Relaxed structures: Pnma NaMgF3(010) on Pbcn BiVO4(010)

1 cell of NaMgF3(010) on 1 of BiVO4(010), with [001] along [100]; the film is strained by −3.4% and −4.8% in the plane and +3.1% along its normal. The learned potential PET-MAD placed the film on the substrate, for up to three pairs of terminations. DFT then relaxed up to 6 Å on each side of the interface, with the rest of the substrate held and the rest of the film rigid, and the same atoms of each slab alone.

The interface (8 Bi, 30 F, 10 Mg, 10 Na, 32 O and 8 V atoms), relaxed in r2SCAN+rVV10:
98
Lattice="5.0138 0 0 0 5.2567 0 0 0 56" pbc="T T F"
O 3.266 0.197 6.978
O 1.741 2.43 6.985
V 2.506 1.311 7.934
Bi 0.001 3.939 7.953
O 3.788 2.207 8.847
O 1.23 0.415 8.852
O 1.199 3.08 9.698
O 3.816 4.799 9.695
V 2.506 3.944 10.535
Bi 0 1.316 10.645
O 3.222 2.84 11.568
O 1.792 5.048 11.57
O 4.276 0.214 12.925
O 0.737 2.415 12.925
Bi 2.507 3.942 13.82
V 0 1.314 13.972
O 1.279 0.438 14.828
O 3.735 2.19 14.828
O 1.279 3.066 15.637
O 3.735 4.819 15.637
V 0 3.942 16.493
Bi 2.507 1.314 16.645
O 4.276 2.842 17.54
O 0.737 5.043 17.54
O 3.244 0.214 18.887
O 1.769 2.415 18.887
Bi 0 3.942 19.782
V 2.507 1.314 19.934
O 1.228 0.438 20.79
O 3.786 2.19 20.79
O 1.228 3.066 21.6
O 3.786 4.819 21.6
V 2.507 3.942 22.455
Bi 0 1.314 22.608
O 3.244 2.842 23.503
O 1.769 5.043 23.503
O 4.284 0.177 24.814
O 0.717 2.389 24.87
Bi 2.588 3.971 25.744
V 0.017 1.261 25.887
O 1.382 0.487 26.713
O 3.796 2.182 26.752
O 3.898 4.823 27.402
O 1.415 3.167 27.79
V 0.037 4.071 28.482
Bi 2.575 1.4 28.55
O 0.56 0.112 29.411
O 4.168 3.014 29.442
F 1.934 2.174 30.776
F 2.673 4.891 31
Mg 1.018 0.512 31.447
Mg 3.502 3.204 31.435
F 4.506 1.62 31.867
F 0.048 4.218 31.963
Na 3.629 0.233 33.347
F 1.496 0.731 33.383
Na 0.829 2.844 33.442
F 2.966 3.322 33.362
F 4.41 1.571 34.926
F 0.014 4.207 34.94
Mg 0.969 0.554 35.337
Mg 3.461 3.183 35.333
F 1.891 2.176 35.741
F 2.531 4.796 35.746
F 0.494 0.407 37.294
Na 3.364 0.868 37.294
F 3.932 3.037 37.294
Na 1.063 3.496 37.295
F 1.901 2.165 38.841
F 2.525 4.793 38.842
Mg 0.96 0.554 39.241
Mg 3.467 3.183 39.241
F 4.408 1.572 39.639
F 0.019 4.201 39.642
Na 3.567 0.242 41.188
F 1.424 0.702 41.188
Na 0.858 2.87 41.188
F 3.002 3.33 41.188
F 4.407 1.572 42.738
F 0.018 4.202 42.734
Mg 0.959 0.555 43.136
Mg 3.466 3.184 43.135
F 1.901 2.166 43.538
F 2.524 4.794 43.536
F 0.518 0.414 45.092
Na 3.356 0.866 45.094
F 3.905 3.046 45.092
Na 1.07 3.494 45.097
F 1.873 2.198 46.706
F 2.554 4.825 46.706
Mg 0.946 0.556 47.053
Mg 3.483 3.185 47.054
F 4.362 1.531 47.391
F 0.067 4.16 47.392
Na 3.448 0.263 48.929
Na 0.978 2.89 48.926
F 1.256 0.671 49.032
F 3.168 3.301 49.032

The slab of Pbcn BiVO4(010) alone (8 Bi, 32 O and 8 V atoms), relaxed in r2SCAN+rVV10:
48
Lattice="5.0138 0 0 0 5.2567 0 0 0 35.84" pbc="T T F"
O 3.266 0.197 6.681
O 1.741 2.43 6.688
V 2.506 1.311 7.637
Bi 0.001 3.939 7.656
O 3.788 2.207 8.55
O 1.23 0.415 8.555
O 1.199 3.08 9.401
O 3.816 4.799 9.398
V 2.506 3.944 10.238
Bi 0 1.316 10.348
O 3.222 2.84 11.271
O 1.792 5.048 11.273
O 4.276 0.214 12.628
O 0.737 2.415 12.628
Bi 2.507 3.942 13.523
V 0 1.314 13.675
O 1.279 0.438 14.531
O 3.735 2.19 14.531
O 1.279 3.066 15.34
O 3.735 4.819 15.34
V 0 3.942 16.196
Bi 2.507 1.314 16.348
O 4.276 2.842 17.243
O 0.737 5.043 17.243
O 3.244 0.214 18.59
O 1.769 2.415 18.59
Bi 0 3.942 19.485
V 2.507 1.314 19.638
O 1.228 0.438 20.493
O 3.786 2.19 20.493
O 1.228 3.066 21.303
O 3.786 4.819 21.303
V 2.507 3.942 22.158
Bi 0 1.314 22.311
O 3.244 2.842 23.206
O 1.769 5.043 23.206
O 4.305 0.208 24.566
O 0.707 2.421 24.568
Bi 2.512 3.947 25.488
V 0.001 1.313 25.603
O 1.324 0.465 26.438
O 3.7 2.173 26.44
O 1.289 3.055 27.288
O 3.741 4.844 27.271
Bi 2.512 1.321 28.173
V 0.004 3.953 28.195
O 4.251 2.838 29.144
O 0.757 5.079 29.142

The strained slab of Pnma NaMgF3(010) alone (30 F, 10 Mg and 10 Na atoms), relaxed in r2SCAN+rVV10:
50
Lattice="5.0138 0 0 0 5.2567 0 0 0 32" pbc="T T F"
F 1.896 2.125 6.957
F 2.529 4.754 6.957
Mg 1.048 0.524 7.487
Mg 3.377 3.152 7.487
F 4.475 1.609 7.796
F 4.963 4.237 7.797
Na 3.621 0.242 9.339
Na 0.802 2.869 9.342
F 1.456 0.694 9.412
F 2.966 3.323 9.411
F 4.403 1.564 10.935
F 0.018 4.192 10.934
Mg 0.961 0.549 11.362
Mg 3.46 3.178 11.361
F 1.894 2.162 11.778
F 2.526 4.79 11.779
F 0.491 0.402 13.319
Na 3.361 0.863 13.319
F 3.929 3.032 13.319
Na 1.06 3.491 13.32
F 1.898 2.16 14.866
F 2.522 4.788 14.867
Mg 0.957 0.549 15.266
Mg 3.464 3.178 15.267
F 4.405 1.567 15.664
F 0.016 4.196 15.667
Na 3.564 0.238 17.213
F 1.421 0.697 17.214
Na 0.855 2.865 17.213
F 2.999 3.325 17.213
F 4.404 1.567 18.763
F 0.015 4.197 18.759
Mg 0.956 0.55 19.162
Mg 3.463 3.179 19.16
F 1.897 2.161 19.563
F 2.521 4.789 19.562
F 0.514 0.409 21.118
Na 3.353 0.861 21.119
F 3.902 3.041 21.117
Na 1.067 3.489 21.122
F 1.87 2.193 22.731
F 2.551 4.82 22.732
Mg 0.943 0.551 23.079
Mg 3.48 3.18 23.079
F 4.359 1.526 23.416
F 0.064 4.155 23.417
Na 3.445 0.258 24.955
Na 0.975 2.885 24.952
F 1.253 0.667 25.057
F 3.164 3.296 25.057

The interface (8 Bi, 30 F, 10 Mg, 10 Na, 32 O and 8 V atoms), relaxed in r2SCAN+rVV10:
98
Lattice="5.0138 0 0 0 5.2567 0 0 0 56" pbc="T T F"
O 3.266 0.197 6.814
O 1.741 2.43 6.821
V 2.506 1.311 7.77
Bi 0.001 3.939 7.789
O 1.23 0.415 8.688
O 3.788 2.207 8.682
O 1.199 3.08 9.534
O 3.816 4.799 9.531
V 2.506 3.944 10.371
Bi 0 1.316 10.481
O 3.222 2.84 11.404
O 1.792 5.048 11.405
O 4.276 0.214 12.76
O 0.737 2.415 12.76
Bi 2.507 3.942 13.655
V 0 1.314 13.808
O 1.279 0.438 14.664
O 3.735 2.19 14.664
O 1.279 3.066 15.473
O 3.735 4.819 15.473
V 0 3.942 16.328
Bi 2.507 1.314 16.481
O 4.276 2.842 17.376
O 0.737 5.043 17.376
O 3.244 0.214 18.723
O 1.769 2.415 18.723
Bi 0 3.942 19.618
V 2.507 1.314 19.77
O 1.228 0.438 20.626
O 3.786 2.19 20.626
O 1.228 3.066 21.435
O 3.786 4.819 21.435
V 2.507 3.942 22.291
Bi 0 1.314 22.444
O 3.244 2.842 23.338
O 1.769 5.043 23.338
O 4.304 0.22 24.71
O 0.728 2.434 24.669
Bi 2.469 3.919 25.596
V 5.002 1.349 25.727
O 3.657 2.152 26.542
O 1.244 0.441 26.602
O 1.196 3.035 27.304
O 3.639 4.758 27.545
V 4.998 3.881 28.3
Bi 2.398 1.259 28.372
O 4.425 2.643 29.232
O 0.864 4.964 29.247
F 2.05 1.977 31
F 3.698 4.75 31.138
Na 4.314 1.573 31.211
Na 1.62 4.17 31.229
F 0.756 0.283 32.7
F 0.127 2.934 32.666
Mg 1.687 1.895 33.046
Mg 4.175 4.546 33.041
F 2.608 3.521 33.426
F 3.27 0.923 33.466
F 1.22 1.77 35.01
Na 4.078 2.232 35.032
F 4.629 4.394 35.01
Na 1.78 4.849 35.004
F 3.236 0.897 36.571
F 2.612 3.526 36.57
Mg 1.671 1.915 36.97
Mg 4.178 4.544 36.97
F 0.73 0.305 37.371
F 0.105 2.933 37.368
Na 4.278 1.603 38.917
F 2.135 2.063 38.917
Na 1.569 4.231 38.917
F 3.713 4.691 38.917
F 0.729 0.306 40.463
F 0.104 2.933 40.467
Mg 1.67 1.916 40.865
Mg 4.178 4.545 40.864
F 3.235 0.898 41.266
F 2.612 3.526 41.267
F 1.205 1.767 42.813
Na 4.075 2.229 42.812
F 4.643 4.398 42.812
Na 1.774 4.857 42.813
F 3.244 0.903 44.361
F 2.604 3.532 44.363
Mg 1.674 1.915 44.765
Mg 4.176 4.544 44.765
F 0.733 0.301 45.195
F 0.102 2.929 45.191
F 2.166 2.053 46.72
F 3.682 4.682 46.72
Na 4.333 1.609 46.78
Na 1.516 4.236 46.781
F 0.659 0.341 48.347
F 0.175 2.968 48.354
Mg 1.765 1.885 48.631
Mg 4.085 4.515 48.632
F 3.226 0.842 49.19
F 2.62 3.472 49.185

The strained slab of Pnma NaMgF3(010) alone (30 F, 10 Mg and 10 Na atoms), relaxed in r2SCAN+rVV10:
50
Lattice="5.0138 0 0 0 5.2567 0 0 0 32" pbc="T T F"
F 1.975 2.051 6.943
F 3.882 4.68 6.943
Na 4.161 1.642 7.036
Na 1.697 4.269 7.04
F 0.786 0.262 8.588
F 0.056 2.89 8.589
Mg 1.661 1.921 8.912
Mg 4.196 4.55 8.912
F 3.265 0.93 9.269
F 2.592 3.558 9.267
F 1.236 1.784 10.882
Na 4.077 2.229 10.872
F 4.62 4.413 10.882
Na 1.78 4.857 10.87
F 3.239 0.91 12.44
F 2.615 3.539 12.439
Mg 1.674 1.928 12.84
Mg 4.181 4.557 12.84
F 0.733 0.318 13.24
F 0.108 2.945 13.238
Na 4.281 1.616 14.787
F 2.138 2.075 14.787
Na 1.572 4.243 14.787
F 3.716 4.704 14.787
F 0.732 0.319 16.333
F 0.107 2.946 16.337
Mg 1.673 1.929 16.735
Mg 4.181 4.558 16.734
F 3.238 0.91 17.135
F 2.615 3.539 17.136
F 1.208 1.78 18.683
Na 4.079 2.241 18.682
F 4.646 4.411 18.682
Na 1.778 4.87 18.683
F 3.247 0.915 20.231
F 2.607 3.544 20.233
Mg 1.677 1.927 20.635
Mg 4.18 4.557 20.634
F 0.736 0.314 21.064
F 0.105 2.942 21.06
Na 4.336 1.622 22.65
F 2.169 2.066 22.589
F 3.685 4.694 22.59
Na 1.519 4.248 22.651
F 0.662 0.354 24.217
F 0.178 2.981 24.224
Mg 1.768 1.897 24.501
Mg 4.088 4.527 24.502
F 3.23 0.855 25.06
F 2.623 3.485 25.055
